Relaxed structures from a DFT study of these cases:
- isopropoxodimethylaluminium adsorbed on a full inhibitor layer of bis(dimethylamino)dimethylsilane (bound by SiMe2(NMe2)2 → SiC6H17N2* + ½ H2; 1.9 per nm²) on bare Ru(0001)
- the reaction AlMe2(OiPr) → AlMe(OiPr)* + Me* (AlMe2(OiPr) = isopropoxodimethylaluminium) at a full inhibitor layer of bis(dimethylamino)dimethylsilane (bound by SiMe2(NMe2)2 → SiC6H17N2* + ½ H2; 1.9 per nm²) on bare Ru(0001)
- isopropoxodimethylaluminium adsorbed on a full inhibitor layer of bis(dimethylamino)dimethylsilane (bound by SiMe2(NMe2)2 → SiC6H17N2* + ½ H2; 1.9 per nm²), less one molecule per cell, on bare Ru(0001)
- the reaction AlMe2(OiPr) → AlMe(OiPr)* + Me* (AlMe2(OiPr) = isopropoxodimethylaluminium) at a full inhibitor layer of bis(dimethylamino)dimethylsilane (bound by SiMe2(NMe2)2 → SiC6H17N2* + ½ H2; 1.9 per nm²), less one molecule per cell, on bare Ru(0001)

They can include metastable forms and reference structures, such as a clean host or a free molecule. Learned potentials proposed many of the starting structures, and made any amorphous part.

A slab (AlC23H64N6ORu100Si3), relaxed in r2SCAN+rVV10 with the first 50 atoms held:
198
Lattice="13.485 0 0 -6.7425 11.6784 0 0 0 30" pbc="T T F"
Ru 0 1.557 6
Ru 2.697 1.557 6
Ru 5.394 1.557 6
Ru 8.091 1.557 6
Ru 10.788 1.557 6
Ru -1.349 3.893 6
Ru 1.348 3.893 6
Ru 4.045 3.893 6
Ru 6.742 3.893 6
Ru 9.439 3.893 6
Ru -2.697 6.229 6
Ru 0 6.229 6
Ru 2.697 6.229 6
Ru 5.394 6.229 6
Ru 8.091 6.229 6
Ru -4.046 8.564 6
Ru -1.349 8.564 6
Ru 1.348 8.564 6
Ru 4.045 8.564 6
Ru 6.742 8.564 6
Ru -5.394 10.9 6
Ru -2.697 10.9 6
Ru 0 10.9 6
Ru 2.697 10.9 6
Ru 5.394 10.9 6
Ru 1.348 0.779 8.126
Ru 4.045 0.779 8.126
Ru 6.742 0.779 8.126
Ru 9.439 0.779 8.126
Ru 12.136 0.779 8.126
Ru 0 3.114 8.126
Ru 2.697 3.114 8.126
Ru 5.394 3.114 8.126
Ru 8.091 3.114 8.126
Ru 10.788 3.114 8.126
Ru -1.349 5.45 8.126
Ru 1.348 5.45 8.126
Ru 4.045 5.45 8.126
Ru 6.742 5.45 8.126
Ru 9.439 5.45 8.126
Ru -2.697 7.786 8.126
Ru 0 7.786 8.126
Ru 2.697 7.786 8.126
Ru 5.394 7.786 8.126
Ru 8.091 7.786 8.126
Ru -4.046 10.121 8.126
Ru -1.349 10.121 8.126
Ru 1.348 10.121 8.126
Ru 4.045 10.121 8.126
Ru 6.742 10.121 8.126
Ru 8.086 1.556 10.243
Ru -1.337 3.875 10.249
Ru -2.71 6.228 10.247
Ru 2.704 6.235 10.248
Ru 5.409 6.227 10.21
Ru 8.098 6.216 10.221
Ru -1.362 8.573 10.243
Ru 6.738 8.577 10.235
Ru 0.017 10.891 10.242
Ru 5.392 10.897 10.246
Ru -0.001 1.567 10.276
Ru 2.695 1.554 10.251
Ru 5.397 1.57 10.278
Ru 10.804 1.562 10.252
Ru 1.334 3.888 10.268
Ru 4.06 3.896 10.253
Ru 6.724 3.893 10.263
Ru 9.446 3.891 10.255
Ru 0 6.222 10.254
Ru -4.055 8.565 10.252
Ru 1.352 8.561 10.264
Ru 4.033 8.565 10.257
Ru -5.396 10.897 10.256
Ru -2.699 10.895 10.266
Ru 2.695 10.894 10.263
Ru 1.378 0.786 12.277
Ru 4.037 0.798 12.279
Ru 6.762 0.763 12.305
Ru 9.457 0.782 12.283
Ru 2.7 3.122 12.303
Ru 10.739 3.086 12.317
Ru 8.073 3.155 12.271
Ru -1.372 5.415 12.266
Ru 4.026 5.447 12.304
Ru 1.38 5.473 12.299
Ru 6.769 5.473 12.273
Ru 9.406 5.459 12.287
Ru 8.031 7.749 12.279
Ru -0.033 7.767 12.307
Ru 2.686 7.821 12.296
Ru 5.395 7.78 12.294
Ru 4.035 10.092 12.285
Ru 6.75 10.078 12.272
Ru -1.309 10.168 12.297
Ru 12.156 0.706 12.354
Ru -0.023 3.105 12.409
Ru 5.399 3.135 12.409
Ru -2.638 7.742 12.375
Ru -4.036 10.148 12.404
Ru 1.335 10.116 12.389
C 3.023 4.782 14.047
H 2.714 3.679 14.162
H -0.417 7.607 14.193
C -1.567 7.687 14.235
C 0.239 10.669 14.198
C 10.176 2.515 14.312
H 4.58 7.437 14.326
Al -4.206 8.368 14.298
H -0.866 10.415 14.274
H 7.018 0.101 14.356
H 9.532 1.609 14.425
H 2.144 5.356 14.426
H -3.709 11.335 14.397
H -1.859 4.757 14.522
N 12.233 0.458 14.605
H 0.87 0.574 14.576
H 4.718 10.181 14.604
H 7.389 2.651 14.706
H -0.178 5.33 14.739
H 6.935 10.626 14.726
H 5.382 1.17 14.828
N -0.397 3.235 14.766
N 5.383 3.283 14.76
H 9.626 3.319 14.815
H -1.816 6.819 14.848
H 6.305 7.659 14.812
C -3.783 10.331 14.837
H 7.173 4.404 14.907
H -1.662 8.563 14.881
H 3.802 1.9 15.044
H 1.573 7.667 15.002
H 2.91 8.794 14.966
H 3.499 11.431 14.959
C -6.674 11.67 15.043
Si 11.755 2.092 15.132
C -0.914 4.588 15.061
C 4.532 11.137 15.121
C 6.785 3.425 15.194
C 5.301 7.38 15.163
C 4.859 2.008 15.294
H 1.431 2.273 15.277
Si 4.36 4.681 15.338
H -2.834 10.155 15.354
C 0.775 3.056 15.65
C 2.063 8.464 15.571
H -4.58 10.392 15.586
H 1.335 3.984 15.674
N 5.292 6.06 15.742
O 9.03 7.577 15.813
Si 0.905 9.906 15.801
H 4.98 8.132 15.899
H 0.173 0.037 16.138
H 7.233 1.005 16.108
H -1.098 4.731 16.136
H 4.687 10.976 16.196
H 6.885 3.297 16.282
H 4.982 1.95 16.384
H 2.436 8.035 16.505
H 0.48 2.831 16.68
H 7.14 6.384 16.666
N 1.765 11.134 16.698
H 8.739 1.559 16.82
N -0.407 9.312 16.806
C 7.964 0.785 16.88
H -2.966 5.71 16.866
C 6.133 6.051 16.932
H 0.116 7.279 16.936
H -2.837 8.189 16.918
H -1.303 11.208 16.94
C 11.606 2.047 17.009
H 3.038 3.221 16.95
C 3.625 4.137 16.994
C -3.805 7.685 17.055
H 10.691 1.52 17.275
H 2.97 4.94 17.346
H 11.522 3.054 17.428
H 6.203 5.06 17.376
H 12.429 1.542 17.521
C -3.539 6.285 17.596
C -0.216 8.096 17.579
H -4.805 9.513 17.646
C -1.133 10.322 17.557
H 5.734 6.734 17.697
H 2.977 9.74 17.713
H 4.387 3.992 17.763
H 9.002 5.763 17.769
H 7.46 0.898 17.853
H -2.116 9.948 17.866
C 2.499 10.705 17.877
H -1.162 7.79 18.036
C -4.636 8.507 18.034
H 3.288 11.423 18.128
H 7.878 8.034 18.194
H 0.517 8.208 18.396
H -2.984 6.315 18.537
H -0.602 10.644 18.467
H 1.851 10.62 18.765
H -4.132 8.594 19.001

A slab (AlC23H64N6ORu100Si3), relaxed in r2SCAN+rVV10 with the first 50 atoms held:
198
Lattice="13.485 0 0 -6.7425 11.6784 0 0 0 30" pbc="T T F"
Ru 0 1.557 6
Ru 2.697 1.557 6
Ru 5.394 1.557 6
Ru 8.091 1.557 6
Ru 10.788 1.557 6
Ru -1.349 3.893 6
Ru 1.348 3.893 6
Ru 4.045 3.893 6
Ru 6.742 3.893 6
Ru 9.439 3.893 6
Ru -2.697 6.229 6
Ru 0 6.229 6
Ru 2.697 6.229 6
Ru 5.394 6.229 6
Ru 8.091 6.229 6
Ru -4.046 8.564 6
Ru -1.349 8.564 6
Ru 1.348 8.564 6
Ru 4.045 8.564 6
Ru 6.742 8.564 6
Ru -5.394 10.9 6
Ru -2.697 10.9 6
Ru 0 10.9 6
Ru 2.697 10.9 6
Ru 5.394 10.9 6
Ru 1.348 0.779 8.126
Ru 4.045 0.779 8.126
Ru 6.742 0.779 8.126
Ru 9.439 0.779 8.126
Ru 12.136 0.779 8.126
Ru 0 3.114 8.126
Ru 2.697 3.114 8.126
Ru 5.394 3.114 8.126
Ru 8.091 3.114 8.126
Ru 10.788 3.114 8.126
Ru -1.349 5.45 8.126
Ru 1.348 5.45 8.126
Ru 4.045 5.45 8.126
Ru 6.742 5.45 8.126
Ru 9.439 5.45 8.126
Ru -2.697 7.786 8.126
Ru 0 7.786 8.126
Ru 2.697 7.786 8.126
Ru 5.394 7.786 8.126
Ru 8.091 7.786 8.126
Ru -4.046 10.121 8.126
Ru -1.349 10.121 8.126
Ru 1.348 10.121 8.126
Ru 4.045 10.121 8.126
Ru 6.742 10.121 8.126
Ru 8.095 1.565 10.237
Ru 10.787 1.561 10.248
Ru -2.696 6.237 10.232
Ru 2.704 6.228 10.243
Ru -4.044 8.563 10.25
Ru -1.346 8.565 10.246
Ru 6.743 8.567 10.247
Ru -0.003 10.896 10.246
Ru 5.4 10.899 10.24
Ru -0.002 1.557 10.257
Ru 2.692 1.553 10.256
Ru 5.391 1.559 10.251
Ru -1.348 3.882 10.26
Ru 1.348 3.891 10.25
Ru 4.059 3.892 10.255
Ru 6.737 3.893 10.277
Ru 9.451 3.89 10.262
Ru 0.002 6.241 10.272
Ru 5.401 6.218 10.253
Ru 8.085 6.223 10.266
Ru 1.348 8.562 10.253
Ru 4.043 8.562 10.257
Ru -5.396 10.901 10.251
Ru -2.7 10.904 10.257
Ru 2.692 10.905 10.253
Ru 4.061 0.745 12.283
Ru 6.756 0.75 12.283
Ru 9.41 0.777 12.283
Ru 12.124 0.764 12.279
Ru 0.024 3.128 12.291
Ru 2.664 3.112 12.274
Ru 8.107 3.098 12.283
Ru 1.347 5.441 12.281
Ru -1.345 5.453 12.309
Ru 3.997 5.454 12.339
Ru 9.441 5.463 12.291
Ru -2.673 7.741 12.343
Ru 2.709 7.802 12.282
Ru 5.387 7.821 12.288
Ru 8.087 7.797 12.269
Ru -4.038 10.098 12.301
Ru 1.378 10.149 12.292
Ru 4.05 10.109 12.289
Ru 6.74 10.093 12.282
Ru -1.371 10.151 12.28
Ru 1.336 0.766 12.352
Ru 5.406 3.069 12.375
Ru 10.816 3.054 12.406
Ru 6.75 5.469 12.401
Ru 0.016 7.847 12.379
C -2.323 6.526 14.149
H -1.479 5.737 14.21
H 0.753 1.219 14.39
C 3.672 5.37 14.465
H -3.927 10.055 14.465
H 11.998 0.024 14.623
H 4.175 1.176 14.649
H 3.208 2.667 14.639
N 5.332 2.934 14.634
C 10.699 2.944 14.598
H -3.196 5.998 14.559
H 5.338 7.392 14.6
H 1.349 9.789 14.599
H 9.604 2.806 14.669
H 2.783 4.794 14.746
N 6.58 5.652 14.71
H 2.04 7.591 14.732
N 0.028 8.142 14.723
H -4.256 8.322 14.688
H 3.765 10.751 14.704
H 6.452 1.163 14.828
H 0.015 3.086 14.837
H 10.863 4.003 14.849
H 7.07 7.705 14.787
H -0.37 10.228 14.79
H -6.033 11.138 14.8
H 7.415 2.633 14.916
H 3.54 6.37 14.883
H 2.218 0.369 15.021
C 4.112 2.202 15.047
H 8.271 4.405 15.036
H 0.925 6.233 14.961
C 1.131 0.429 15.079
C 6.255 7.047 15.097
C 0.399 9.517 15.095
C 6.466 2.191 15.216
Si 5.169 4.638 15.177
C 1.11 7.277 15.221
C -3.913 9.216 15.209
H 8.54 6.13 15.257
C 4.578 11.19 15.316
C 7.829 5.32 15.424
Si -1.599 7.686 15.392
N -2.612 9.024 15.775
H 5.142 10.358 15.761
C 0.018 3.452 15.866
H -0.508 4.41 15.87
H -4.644 9.49 15.983
H 4.007 2.142 16.138
Si 11.091 2.113 16.2
H 1.053 3.611 16.188
H 6.119 7.144 16.184
H 0.574 9.598 16.179
H -2.112 11.033 16.216
N 10.814 0.425 16.308
H 6.395 2.154 16.313
H 1.243 7.372 16.308
H 7.665 5.228 16.505
C -2.267 10.068 16.72
H 2.261 11.105 16.728
N -0.646 2.48 16.772
Al 0.639 0.901 16.955
C 5.12 4.589 17.058
H -0.552 6.076 17.071
C -1.273 6.891 17.07
H 8.919 2.68 17.176
C 3.169 11.456 17.238
H -1.355 9.828 17.267
H 10.049 4.004 17.416
H 4.168 4.146 17.363
H -2.228 6.504 17.44
C 9.949 2.916 17.46
H 5.918 4.018 17.538
H 5.144 5.6 17.471
H -3.072 10.204 17.453
H 6.176 10.342 17.56
O 2.032 1.639 17.743
H 3.653 10.585 17.697
H -0.927 7.628 17.802
H 9.613 0.453 18.038
H 4.61 1.057 18.007
C -0.648 3.078 18.139
C 6.595 11.185 18.117
H -1.228 4.002 18.164
H 0.381 3.289 18.428
H 10.089 2.61 18.498
H 5.783 11.567 18.746
H -6.145 10.763 18.8
H 2.546 0.032 18.934
C 2.644 1.13 18.909
C 4.132 1.449 18.906
H -1.072 2.373 18.854
H 4.289 2.529 18.938
H 4.623 1.006 19.776
H 0.922 1.402 20.192
C 1.978 1.676 20.165
H 2.055 2.767 20.186
H 2.456 1.282 21.065

A slab (AlC17H47N4ORu100Si2), relaxed in r2SCAN+rVV10 with the first 50 atoms held:
172
Lattice="13.485 0 0 -6.7425 11.6784 0 0 0 25" pbc="T T F"
Ru 0 1.557 6
Ru 2.697 1.557 6
Ru 5.394 1.557 6
Ru 8.091 1.557 6
Ru 10.788 1.557 6
Ru -1.349 3.893 6
Ru 1.348 3.893 6
Ru 4.045 3.893 6
Ru 6.742 3.893 6
Ru 9.439 3.893 6
Ru -2.697 6.229 6
Ru 0 6.229 6
Ru 2.697 6.229 6
Ru 5.394 6.229 6
Ru 8.091 6.229 6
Ru -4.046 8.564 6
Ru -1.349 8.564 6
Ru 1.348 8.564 6
Ru 4.045 8.564 6
Ru 6.742 8.564 6
Ru -5.394 10.9 6
Ru -2.697 10.9 6
Ru 0 10.9 6
Ru 2.697 10.9 6
Ru 5.394 10.9 6
Ru 1.348 0.779 8.126
Ru 4.045 0.779 8.126
Ru 6.742 0.779 8.126
Ru 9.439 0.779 8.126
Ru 12.136 0.779 8.126
Ru 0 3.114 8.126
Ru 2.697 3.114 8.126
Ru 5.394 3.114 8.126
Ru 8.091 3.114 8.126
Ru 10.788 3.114 8.126
Ru -1.349 5.45 8.126
Ru 1.348 5.45 8.126
Ru 4.045 5.45 8.126
Ru 6.742 5.45 8.126
Ru 9.439 5.45 8.126
Ru -2.697 7.786 8.126
Ru 0 7.786 8.126
Ru 2.697 7.786 8.126
Ru 5.394 7.786 8.126
Ru 8.091 7.786 8.126
Ru -4.046 10.121 8.126
Ru -1.349 10.121 8.126
Ru 1.348 10.121 8.126
Ru 4.045 10.121 8.126
Ru 6.742 10.121 8.126
Ru 2.691 1.554 10.244
Ru 8.085 1.558 10.242
Ru 10.801 1.558 10.248
Ru 9.443 3.888 10.247
Ru -2.694 6.222 10.221
Ru -1.353 8.575 10.245
Ru 1.352 8.566 10.243
Ru 6.744 8.576 10.246
Ru -5.392 10.897 10.245
Ru -0.001 10.901 10.247
Ru 2.696 10.895 10.244
Ru -0.009 1.563 10.287
Ru 5.39 1.559 10.253
Ru -1.341 3.877 10.251
Ru 1.344 3.889 10.252
Ru 4.055 3.895 10.256
Ru 6.731 3.904 10.273
Ru -0.003 6.227 10.255
Ru 2.702 6.224 10.25
Ru 5.398 6.219 10.25
Ru 8.087 6.231 10.265
Ru -4.045 8.572 10.251
Ru 4.043 8.567 10.252
Ru -2.695 10.892 10.272
Ru 5.398 10.91 10.259
Ru 1.352 0.783 12.283
Ru 4.043 0.796 12.273
Ru 6.766 0.765 12.271
Ru 9.403 0.765 12.264
Ru 2.688 3.084 12.27
Ru 8.101 3.117 12.268
Ru 10.742 3.142 12.333
Ru -1.355 5.486 12.272
Ru 1.343 5.482 12.273
Ru 4.008 5.457 12.341
Ru 9.443 5.475 12.28
Ru -2.705 7.744 12.293
Ru 0.012 7.767 12.287
Ru 2.676 7.807 12.291
Ru 5.383 7.821 12.277
Ru 8.112 7.814 12.285
Ru 1.377 10.124 12.29
Ru 4.037 10.082 12.284
Ru 6.728 10.106 12.289
Ru 12.107 0.754 12.392
Ru 0.018 3.139 12.409
Ru 5.395 3.086 12.377
Ru 6.763 5.497 12.385
Ru -4.063 10.133 12.443
Ru -1.292 10.116 12.361
H 2.278 0.032 14.438
C 10.44 3.305 14.458
C 3.759 5.434 14.482
H 5.393 7.493 14.493
Al -2.791 9.024 14.461
H 9.677 0.696 14.562
H 7.632 2.92 14.575
N 5.527 3.016 14.645
O -1.274 10.015 14.576
N 11.82 0.707 14.674
N -0.128 3.29 14.725
H -1.131 5.184 14.672
N 6.659 5.767 14.682
H 0.273 7.811 14.699
H 7.136 7.823 14.696
H 0.737 10.279 14.749
C -4.213 10.666 14.658
H 3.699 10.781 14.72
H 4.612 1.132 14.806
H 6.825 1.366 14.755
H 9.52 2.828 14.805
H 10.412 4.344 14.798
H 2.891 4.838 14.771
H 0.628 5.262 14.817
H 3.494 2.498 14.892
H 8.713 6.145 14.909
H 3.573 6.439 14.877
H 5.996 10.511 14.89
C 10.5 0.149 15.046
H 1.345 1.803 15.023
C 6.313 7.169 15.006
H 0.331 0.203 15.149
C 6.798 2.418 15.069
C -0.26 4.709 15.139
C 4.472 2.146 15.204
Si 11.85 2.432 15.185
H 1.886 3.462 15.228
Si 5.282 4.726 15.177
H -5.063 10.199 15.157
H 8.248 4.49 15.297
C -0.089 9.849 15.35
C 6.071 11.516 15.327
C 1.063 2.776 15.418
C 7.941 5.523 15.375
H -3.413 10.789 15.411
C 0.235 8.393 15.632
H 10.346 0.182 16.135
H 6.156 7.302 16.087
H 1.221 8.308 16.097
H 6.936 2.466 16.16
H -0.35 4.802 16.231
H -2.807 7.082 16.202
C -3.199 8.103 16.17
H 4.529 2.099 16.301
H -0.51 7.943 16.292
H -4.28 8.036 16.329
H 6.274 0.006 16.432
H 7.868 5.798 16.436
H 5.891 11.447 16.409
H 0.914 2.717 16.504
C -0.227 10.643 16.64
H -2.784 8.643 17.029
C 11.807 2.404 17.073
C 5.307 4.678 17.062
H 0.704 10.606 17.212
H -1.023 10.223 17.259
H 10.842 2.017 17.41
H 4.405 4.187 17.436
H -0.901 1.802 17.549
H -1.6 3.419 17.47
H 6.17 4.167 17.496
H 5.295 5.694 17.462

A slab (AlC17H47N4ORu100Si2), relaxed in r2SCAN+rVV10 with the first 50 atoms held:
172
Lattice="13.485 0 0 -6.7425 11.6784 0 0 0 25" pbc="T T F"
Ru 0 1.557 6
Ru 2.697 1.557 6
Ru 5.394 1.557 6
Ru 8.091 1.557 6
Ru 10.788 1.557 6
Ru -1.349 3.893 6
Ru 1.348 3.893 6
Ru 4.045 3.893 6
Ru 6.742 3.893 6
Ru 9.439 3.893 6
Ru -2.697 6.229 6
Ru 0 6.229 6
Ru 2.697 6.229 6
Ru 5.394 6.229 6
Ru 8.091 6.229 6
Ru -4.046 8.564 6
Ru -1.349 8.564 6
Ru 1.348 8.564 6
Ru 4.045 8.564 6
Ru 6.742 8.564 6
Ru -5.394 10.9 6
Ru -2.697 10.9 6
Ru 0 10.9 6
Ru 2.697 10.9 6
Ru 5.394 10.9 6
Ru 1.348 0.779 8.126
Ru 4.045 0.779 8.126
Ru 6.742 0.779 8.126
Ru 9.439 0.779 8.126
Ru 12.136 0.779 8.126
Ru 0 3.114 8.126
Ru 2.697 3.114 8.126
Ru 5.394 3.114 8.126
Ru 8.091 3.114 8.126
Ru 10.788 3.114 8.126
Ru -1.349 5.45 8.126
Ru 1.348 5.45 8.126
Ru 4.045 5.45 8.126
Ru 6.742 5.45 8.126
Ru 9.439 5.45 8.126
Ru -2.697 7.786 8.126
Ru 0 7.786 8.126
Ru 2.697 7.786 8.126
Ru 5.394 7.786 8.126
Ru 8.091 7.786 8.126
Ru -4.046 10.121 8.126
Ru -1.349 10.121 8.126
Ru 1.348 10.121 8.126
Ru 4.045 10.121 8.126
Ru 6.742 10.121 8.126
Ru 2.691 1.554 10.244
Ru 8.084 1.559 10.242
Ru 10.802 1.558 10.247
Ru 9.443 3.887 10.247
Ru -2.694 6.223 10.221
Ru -1.353 8.575 10.245
Ru 1.351 8.566 10.245
Ru 6.745 8.575 10.246
Ru -5.392 10.897 10.245
Ru -0.001 10.901 10.247
Ru 2.696 10.895 10.244
Ru -0.009 1.564 10.288
Ru 5.39 1.56 10.252
Ru -1.341 3.877 10.251
Ru 1.344 3.889 10.253
Ru 4.056 3.896 10.256
Ru 6.731 3.904 10.274
Ru -0.002 6.227 10.256
Ru 2.702 6.225 10.251
Ru 5.398 6.219 10.25
Ru 8.086 6.231 10.264
Ru -4.045 8.572 10.251
Ru 4.043 8.567 10.252
Ru -2.694 10.892 10.272
Ru 5.398 10.91 10.258
Ru 1.351 0.784 12.285
Ru 4.044 0.795 12.273
Ru 6.765 0.765 12.271
Ru 9.402 0.765 12.264
Ru 2.687 3.085 12.27
Ru 8.101 3.118 12.269
Ru 10.741 3.142 12.33
Ru -1.356 5.487 12.272
Ru 1.344 5.482 12.274
Ru 4.008 5.458 12.34
Ru 9.442 5.475 12.28
Ru -2.703 7.744 12.293
Ru 0.009 7.767 12.289
Ru 2.675 7.807 12.293
Ru 5.383 7.821 12.277
Ru 8.111 7.814 12.285
Ru 1.376 10.124 12.289
Ru 4.037 10.082 12.284
Ru 6.727 10.106 12.289
Ru 12.105 0.754 12.392
Ru 0.016 3.14 12.411
Ru 5.396 3.086 12.378
Ru 6.762 5.496 12.385
Ru -4.064 10.134 12.441
Ru -1.294 10.117 12.363
H 2.263 0.031 14.441
C 10.426 3.305 14.452
C 3.755 5.441 14.48
H 5.401 7.497 14.497
Al -2.8 9.021 14.461
H 9.67 0.689 14.555
H 7.616 2.879 14.604
N 5.511 3.016 14.645
O -1.286 10.014 14.578
N 11.814 0.709 14.672
N -0.141 3.295 14.727
H -1.152 5.184 14.671
N 6.657 5.764 14.679
H 7.146 7.818 14.692
H 0.353 7.859 14.695
C -4.226 10.664 14.655
H 3.699 10.777 14.716
H 4.563 1.147 14.796
H 6.776 1.342 14.773
H 9.507 2.825 14.796
H 10.396 4.344 14.793
H 2.883 4.853 14.771
H 0.606 5.271 14.818
H 0.714 10.324 14.791
H 3.466 2.531 14.857
H 8.715 6.124 14.901
H 3.577 6.45 14.871
H 6.002 10.52 14.89
C 10.495 0.146 15.041
H 1.351 1.825 15.017
C 6.321 7.168 15.005
C 6.766 2.395 15.087
C -0.28 4.714 15.14
H -5.077 10.194 15.149
H 0.326 0.218 15.161
C 4.433 2.165 15.188
Si 11.837 2.435 15.182
Si 5.277 4.728 15.175
H 1.863 3.487 15.267
H 8.233 4.472 15.288
C 6.068 11.524 15.33
C 1.048 2.785 15.428
C 7.937 5.508 15.369
C -0.112 9.867 15.371
H -3.429 10.784 15.411
C 0.239 8.414 15.638
H 10.339 0.18 16.129
H 6.17 7.301 16.088
H 6.887 2.44 16.18
H -0.372 4.807 16.232
H -2.828 7.077 16.197
H -0.53 7.927 16.242
C -3.222 8.098 16.166
H 1.197 8.347 16.163
H 4.469 2.12 16.287
H -4.304 8.027 16.314
H 7.87 5.782 16.43
H 5.88 11.451 16.41
H 0.883 2.701 16.51
H -0.573 11.673 16.47
C -0.291 10.639 16.67
H -2.818 8.634 17.032
C 11.781 2.408 17.07
C 5.306 4.682 17.06
H 0.635 10.634 17.249
H -1.075 10.181 17.278
H 10.809 2.033 17.397
H 4.412 4.181 17.438
H -1.618 3.423 17.466
H 6.176 4.182 17.491
H 5.283 5.699 17.458
H -0.938 1.799 17.554

A slab (AlC17H47N4ORu100Si2), relaxed in r2SCAN+rVV10 with the first 50 atoms held:
172
Lattice="13.485 0 0 -6.7425 11.6784 0 0 0 25" pbc="T T F"
Ru 0 1.557 6
Ru 2.697 1.557 6
Ru 5.394 1.557 6
Ru 8.091 1.557 6
Ru 10.788 1.557 6
Ru -1.349 3.893 6
Ru 1.348 3.893 6
Ru 4.045 3.893 6
Ru 6.742 3.893 6
Ru 9.439 3.893 6
Ru -2.697 6.229 6
Ru 0 6.229 6
Ru 2.697 6.229 6
Ru 5.394 6.229 6
Ru 8.091 6.229 6
Ru -4.046 8.564 6
Ru -1.349 8.564 6
Ru 1.348 8.564 6
Ru 4.045 8.564 6
Ru 6.742 8.564 6
Ru -5.394 10.9 6
Ru -2.697 10.9 6
Ru 0 10.9 6
Ru 2.697 10.9 6
Ru 5.394 10.9 6
Ru 1.348 0.779 8.126
Ru 4.045 0.779 8.126
Ru 6.742 0.779 8.126
Ru 9.439 0.779 8.126
Ru 12.136 0.779 8.126
Ru 0 3.114 8.126
Ru 2.697 3.114 8.126
Ru 5.394 3.114 8.126
Ru 8.091 3.114 8.126
Ru 10.788 3.114 8.126
Ru -1.349 5.45 8.126
Ru 1.348 5.45 8.126
Ru 4.045 5.45 8.126
Ru 6.742 5.45 8.126
Ru 9.439 5.45 8.126
Ru -2.697 7.786 8.126
Ru 0 7.786 8.126
Ru 2.697 7.786 8.126
Ru 5.394 7.786 8.126
Ru 8.091 7.786 8.126
Ru -4.046 10.121 8.126
Ru -1.349 10.121 8.126
Ru 1.348 10.121 8.126
Ru 4.045 10.121 8.126
Ru 6.742 10.121 8.126
Ru 2.686 1.563 10.247
Ru 5.398 1.555 10.247
Ru 8.093 1.562 10.237
Ru -0.004 6.231 10.235
Ru 2.704 6.218 10.225
Ru 5.399 6.22 10.244
Ru 1.353 8.559 10.229
Ru 6.748 8.569 10.249
Ru -5.398 10.907 10.246
Ru -2.701 10.901 10.233
Ru 2.698 10.905 10.241
Ru -0.011 1.565 10.278
Ru 10.799 1.56 10.253
Ru -1.343 3.881 10.26
Ru 1.343 3.883 10.258
Ru 4.061 3.89 10.257
Ru 6.731 3.895 10.273
Ru 9.445 3.896 10.254
Ru -2.702 6.233 10.272
Ru 8.085 6.226 10.258
Ru -4.048 8.564 10.258
Ru -1.349 8.57 10.255
Ru 4.042 8.553 10.259
Ru 0.007 10.897 10.26
Ru 5.398 10.912 10.257
Ru 4.029 0.745 12.284
Ru 6.759 0.746 12.288
Ru 1.383 0.772 12.29
Ru 9.397 0.776 12.267
Ru 2.685 3.095 12.271
Ru 8.102 3.115 12.272
Ru 10.739 3.127 12.338
Ru -1.348 5.476 12.284
Ru 1.34 5.493 12.266
Ru 4.006 5.46 12.326
Ru 9.424 5.462 12.286
Ru -0.01 7.761 12.296
Ru 2.664 7.827 12.315
Ru 5.408 7.812 12.278
Ru 8.095 7.818 12.278
Ru -4.061 10.148 12.294
Ru 1.354 10.106 12.337
Ru 4.081 10.107 12.263
Ru 6.757 10.105 12.284
Ru -1.353 10.182 12.305
Ru 12.131 0.761 12.385
Ru 0.021 3.146 12.416
Ru 5.394 3.063 12.374
Ru 6.747 5.469 12.386
Ru -2.729 7.789 12.385
C 2.434 8.762 14.23
Al -1.013 8.778 14.414
H 1.875 9.722 14.385
C 10.407 3.176 14.458
C 3.7 5.353 14.451
H 5.308 7.366 14.507
N 5.431 2.921 14.64
H -1.27 5.162 14.626
O -2.587 7.947 14.629
H 9.909 0.469 14.734
N 12.037 0.69 14.665
H 7.53 2.642 14.688
H 2.825 4.742 14.675
N 6.588 5.668 14.672
H 7.034 7.739 14.701
H 3.394 8.901 14.738
H 4.105 10.648 14.733
H 0.633 0.271 14.827
H 4.369 1.102 14.76
H 6.579 1.171 14.83
H 3.356 2.547 14.763
H 9.514 2.628 14.774
N -0.155 3.34 14.767
H 10.306 4.197 14.839
H 0.476 5.358 14.844
H 1.85 8.013 14.774
H -4.093 10.212 14.828
H 8.672 5.884 14.872
H 3.494 6.339 14.877
H 6.321 10.553 14.914
C 6.236 7.064 15.018
H 1.414 1.97 15.12
C 4.286 2.131 15.139
C 6.63 2.225 15.136
C -0.388 4.755 15.139
H 8.934 7.822 15.063
C 4.073 11.667 15.119
Si 11.872 2.398 15.191
Si 5.208 4.632 15.162
C 6.425 11.601 15.227
H 8.07 4.298 15.326
C 7.851 5.358 15.368
C 1.018 2.889 15.54
H 1.79 3.652 15.486
C -3.647 8.214 15.54
C -3.881 9.698 15.775
H 6.08 7.185 16.101
H 0.579 9.908 16.143
H 4.27 2.096 16.238
H 6.7 2.266 16.232
H -0.54 4.871 16.222
C -0.248 9.197 16.197
H -3.015 10.178 16.236
H 4.024 11.617 16.216
H 6.434 11.642 16.326
H 7.806 5.672 16.418
H -4.745 9.837 16.433
H 0.776 2.745 16.601
H -3.203 6.402 16.622
H 0.137 8.291 16.681
C -3.386 7.458 16.833
H -0.999 9.62 16.87
C 5.23 4.603 17.049
C 11.75 2.358 17.078
H -2.507 7.862 17.34
H 10.745 2.031 17.358
H 4.314 4.143 17.428
H 5.25 5.622 17.441
H -1.612 3.363 17.489
H 6.076 4.069 17.487
H -4.242 7.535 17.509
H 12.461 1.706 17.589
